Relaxed structures: Cmcm TiSi2(010) on P-421c Pd4Se(001)

9 cells of TiSi2(010) on 4 of Pd4Se(001), with [001] along [100]; the film is strained by −0.5% and −1.7% in the plane and +0.6% along its normal. The learned potential PET-MAD placed the film on the substrate, for up to three pairs of terminations. DFT then relaxed up to 6 Å on each side of the interface, with the rest of the substrate held and the rest of the film rigid, and the same atoms of each slab alone.

The strained slab of Cmcm TiSi2(010) alone (72 Si and 36 Ti atoms), relaxed in r2SCAN+rVV10:
108
Lattice="10.5101 0 0 0 10.5101 0 0 0 25.6" pbc="T T F"
Si 5.145 5.889 6.407
Ti 3.368 0.632 7.041
Ti 6.92 0.633 7.048
Ti 10.401 0.634 7.036
Si 1.644 2.406 7.046
Ti 3.442 4.164 7.013
Ti 6.84 4.167 7.02
Ti 3.445 7.613 7.015
Ti 6.846 7.61 7.019
Ti 10.407 4.175 7.052
Ti 10.397 7.601 7.05
Si 1.641 9.37 7.12
Si 8.646 9.37 7.08
Si 8.647 2.408 7.177
Si 5.143 2.381 7.396
Si 5.146 9.394 7.401
Si 1.674 5.889 7.456
Si 8.616 5.887 7.458
Si 10.428 2.429 8.923
Si 3.585 5.892 8.901
Si 6.703 5.886 8.905
Si 10.392 9.349 8.919
Si 3.316 2.365 8.961
Si 6.945 2.367 8.989
Si 3.33 9.408 8.975
Si 6.967 9.412 8.971
Si 10.4 5.887 9.068
Ti 1.599 0.625 9.72
Ti 5.141 0.632 9.691
Ti 8.695 0.643 9.715
Ti 5.138 4.044 9.743
Ti 1.677 4.174 9.709
Ti 8.62 4.161 9.7
Ti 1.671 7.611 9.703
Ti 8.616 7.606 9.707
Ti 5.148 7.734 9.743
Si 3.381 0.633 11.682
Si 6.908 0.634 11.681
Si 10.4 0.633 11.697
Si 1.637 2.389 11.692
Si 5.143 2.376 11.71
Si 8.655 2.389 11.693
Si 3.395 4.134 11.694
Si 6.894 4.134 11.691
Si 10.401 4.142 11.682
Si 1.655 5.889 11.705
Si 5.145 5.888 11.692
Si 8.635 5.888 11.704
Si 3.396 7.643 11.692
Si 6.895 7.643 11.694
Si 10.399 7.635 11.682
Si 1.635 9.386 11.693
Si 5.145 9.4 11.711
Si 8.654 9.388 11.691
Ti 3.393 2.385 13.693
Ti 6.897 2.385 13.693
Ti 10.4 2.385 13.693
Ti 3.393 5.889 13.693
Ti 6.897 5.889 13.693
Ti 10.4 5.889 13.693
Ti 3.393 9.392 13.693
Ti 6.897 9.392 13.693
Ti 10.4 9.392 13.693
Si 1.64 0.634 14.319
Si 5.144 0.634 14.319
Si 8.647 0.634 14.319
Si 1.64 4.137 14.319
Si 5.144 4.137 14.319
Si 8.647 4.137 14.319
Si 1.64 7.64 14.319
Si 5.144 7.64 14.319
Si 8.647 7.64 14.319
Si 3.391 0.632 15.951
Si 6.895 0.632 15.951
Si 10.398 0.632 15.951
Si 3.391 4.135 15.951
Si 6.895 4.135 15.951
Si 10.398 4.135 15.951
Si 3.391 7.638 15.951
Si 6.895 7.638 15.951
Si 10.398 7.638 15.951
Ti 1.641 2.383 16.446
Ti 5.144 2.383 16.446
Ti 8.647 2.383 16.446
Ti 1.641 5.886 16.446
Ti 5.144 5.886 16.446
Ti 8.647 5.886 16.446
Ti 1.641 9.39 16.446
Ti 5.144 9.39 16.446
Ti 8.647 9.39 16.446
Si 1.64 0.635 18.487
Si 5.144 0.635 18.487
Si 8.647 0.635 18.487
Si 3.39 2.384 18.475
Si 6.894 2.384 18.475
Si 10.397 2.384 18.475
Si 1.64 4.139 18.487
Si 5.144 4.139 18.487
Si 8.647 4.139 18.487
Si 3.39 5.887 18.475
Si 6.894 5.887 18.475
Si 10.397 5.887 18.475
Si 1.64 7.642 18.487
Si 5.144 7.642 18.487
Si 8.647 7.642 18.487
Si 3.39 9.39 18.475
Si 6.894 9.39 18.475
Si 10.397 9.39 18.475
